Relaxed point defects in VAl38N39 (Cm)

Each is one defect in a periodic cell, named by the atoms that it adds and removes. Nearby atoms may have rearranged, and its site needn't be the most stable one. Unless it was free, the lattice is the bulk crystal's, which may come from another functional.

One N vacancy (Al114N116V3, net moment 7 μB), relaxed in r2SCAN:
233
Lattice="8.083 -4.6667 0.0001 8.083 4.6667 0.0001 -1.7965 0 32.4233" pbc="T T T"
Al 2.69 -1.551 0.045
Al 8.085 -1.539 0.049
Al 8.081 1.562 0.045
Al 13.456 1.562 0.049
Al 10.758 -3.051 0.051
Al 13.429 -1.509 0.051
N 5.39 -3.106 1.94
N 2.692 -1.55 1.935
N 8.078 -1.555 1.94
N 10.782 -0.008 1.925
N 2.692 1.559 1.941
N 8.079 1.56 1.935
N 5.386 3.115 1.941
N -0.003 0.004 1.987
N 5.386 0.004 1.982
Al 8.977 -3.102 2.542
Al 6.286 -1.555 2.54
Al 11.665 -1.539 2.522
Al 3.588 0 2.537
Al 8.997 0 2.507
Al 14.364 0.008 2.542
Al 11.666 1.541 2.507
Al 6.288 1.56 2.537
Al 8.981 3.111 2.537
N 8.981 -3.104 4.438
N 6.286 -1.555 4.438
N 11.675 -1.555 4.43
N 3.585 0.004 4.436
N 8.979 0.004 4.421
N 14.363 0.004 4.438
N 6.287 1.563 4.436
N 11.672 1.56 4.421
N 8.981 3.111 4.436
Al 5.381 -3.107 5.021
Al 2.693 -1.556 5.02
Al 8.083 -1.547 5.021
Al -0.002 0.003 5.017
Al 5.386 0.004 5.017
Al 10.775 0.003 5.01
Al 2.693 1.561 5.025
Al 8.083 1.556 5.02
Al 5.384 3.114 5.025
N 5.384 -3.107 6.922
N 2.692 -1.552 6.922
N 8.081 -1.55 6.922
N -0.003 0.005 6.92
N 5.385 0.005 6.92
N 10.774 0.005 6.916
N 2.692 1.56 6.924
N 8.081 1.559 6.922
N 5.385 3.115 6.924
Al 8.978 -3.106 7.509
Al 6.283 -1.55 7.508
Al 11.672 -1.55 7.51
Al 3.59 0.004 7.509
Al 8.98 0.005 7.51
Al 14.367 0.005 7.509
Al 6.284 1.559 7.509
Al 11.671 1.559 7.51
Al 8.978 3.116 7.508
N 8.977 -3.106 9.411
N 6.283 -1.55 9.41
N 11.672 -1.55 9.411
N 3.589 0.005 9.411
N 8.978 0.005 9.411
N 14.366 0.006 9.411
N 6.283 1.561 9.411
N 11.671 1.56 9.411
N 8.977 3.117 9.41
Al 5.385 -3.106 9.998
Al 2.691 -1.55 9.998
Al 8.079 -1.55 9.998
Al -0.004 0.005 9.998
Al 5.385 0.005 9.999
Al 10.774 0.005 10
Al 2.691 1.561 9.998
Al 8.08 1.561 9.998
Al 5.385 3.117 9.998
N 5.384 -3.105 11.9
N 2.69 -1.549 11.9
N 8.079 -1.549 11.9
N -0.004 0.006 11.9
N 5.385 0.006 11.9
N 10.773 0.006 11.901
N 2.69 1.562 11.9
N 8.079 1.562 11.9
N 5.385 3.118 11.9
Al 8.977 -3.105 12.488
Al 6.283 -1.549 12.488
Al 11.671 -1.549 12.488
Al 3.588 0.006 12.488
Al 8.977 0.006 12.488
Al 14.365 0.006 12.488
Al 6.283 1.562 12.488
Al 11.671 1.562 12.488
Al 8.977 3.118 12.488
N 8.976 -3.104 14.389
N 6.282 -1.548 14.39
N 11.671 -1.548 14.39
N 3.588 0.007 14.389
N 8.976 0.007 14.39
N 14.365 0.007 14.389
N 6.282 1.563 14.389
N 11.671 1.563 14.39
N 8.976 3.119 14.39
Al 5.384 -3.104 14.977
Al 2.69 -1.548 14.977
Al 8.078 -1.548 14.977
Al -0.005 0.007 14.977
Al 5.384 0.007 14.977
Al 10.772 0.007 14.977
Al 2.69 1.563 14.977
Al 8.078 1.563 14.977
Al 5.384 3.119 14.977
N 5.383 -3.103 16.879
N 2.689 -1.547 16.879
N 8.078 -1.547 16.879
N -0.005 0.008 16.879
N 5.383 0.008 16.879
N 10.772 0.008 16.879
N 2.689 1.564 16.879
N 8.078 1.564 16.879
N 5.383 3.12 16.879
Al 8.976 -3.103 17.467
Al 6.281 -1.547 17.467
Al 11.67 -1.547 17.467
Al 3.587 0.008 17.467
Al 8.976 0.008 17.467
Al 14.364 0.008 17.468
Al 6.281 1.564 17.467
Al 11.67 1.564 17.467
Al 8.976 3.12 17.467
N 8.975 -3.102 19.382
N 6.281 -1.546 19.382
N 11.669 -1.546 19.382
N 3.587 0.009 19.383
N 8.975 0.009 19.383
N 14.364 0.009 19.383
N 6.281 1.565 19.382
N 11.67 1.565 19.382
N 8.975 3.121 19.382
Al 7.179 -3.101 19.982
Al 4.485 -1.546 19.982
Al 9.873 -1.546 19.982
Al 1.79 0.01 19.982
Al 7.179 0.01 19.982
Al 12.567 0.009 19.983
Al 4.485 1.566 19.982
Al 9.873 1.565 19.982
Al 7.179 3.12 19.982
N 7.179 -3.1 21.884
N 4.484 -1.546 21.884
N 9.873 -1.546 21.884
N 1.789 0.01 21.883
N 7.178 0.01 21.883
N 12.566 0.01 21.884
N 4.484 1.567 21.883
N 9.873 1.566 21.883
N 7.179 3.121 21.884
Al 8.975 -3.1 22.472
Al 6.281 -1.545 22.472
Al 11.668 -1.545 22.472
Al 3.586 0.011 22.468
Al 8.974 0.011 22.469
Al 14.363 0.01 22.469
Al 6.28 1.566 22.472
Al 11.669 1.566 22.472
Al 8.975 3.121 22.472
N 8.975 -3.099 24.375
N 6.281 -1.544 24.374
N 11.667 -1.545 24.375
N 3.585 0.011 24.367
N 8.974 0.011 24.369
N 14.363 0.011 24.368
N 6.28 1.566 24.375
N 11.668 1.566 24.375
N 8.975 3.122 24.375
Al 7.177 -3.103 24.959
Al 4.482 -1.541 24.958
Al 9.87 -1.54 24.961
Al 1.793 0.011 24.96
Al 7.181 0.012 24.962
Al 12.57 0.011 24.959
Al 4.482 1.564 24.96
Al 9.87 1.564 24.962
Al 7.177 3.124 24.96
N 7.177 -3.104 26.86
N 4.48 -1.539 26.856
N 9.867 -1.535 26.867
N 1.795 0.013 26.861
N 7.185 0.013 26.865
N 12.571 0.01 26.86
N 4.479 1.563 26.861
N 9.868 1.562 26.865
N 7.176 3.126 26.86
Al 8.974 -3.099 27.438
Al 6.278 -1.544 27.44
Al 11.668 -1.544 27.438
Al 6.278 1.568 27.444
Al 11.669 1.568 27.44
Al 8.974 3.125 27.444
Al 3.586 0.01 27.468
Al 8.972 0.015 27.472
Al 14.363 0.011 27.464
N 8.978 -3.094 29.337
N 6.278 -1.545 29.324
N 11.661 -1.544 29.337
N 6.273 1.569 29.332
N 11.67 1.568 29.324
N 8.975 3.129 29.332
N 3.585 0.011 29.387
N 8.969 0.02 29.418
N 14.363 0.011 29.381
Al 7.183 -3.08 29.937
Al 4.495 -1.565 29.944
Al 9.88 -1.558 29.92
Al 1.771 0.014 29.944
Al 12.547 0.017 29.937
Al 4.49 1.584 29.944
Al 7.188 3.105 29.941
Al 7.136 0.01 29.951
Al 9.894 1.603 29.951
N 7.216 -3.028 31.819
N 4.529 -1.623 31.83
N 1.699 0.049 31.831
N 7.086 0.004 31.826
N 12.485 0.014 31.819
N 9.924 1.643 31.826
N 4.496 1.664 31.831
N 7.222 3.046 31.823
V 9.068 -0.151 32.226
V 6.282 -4.66 32.404
V 3.588 0.006 32.4
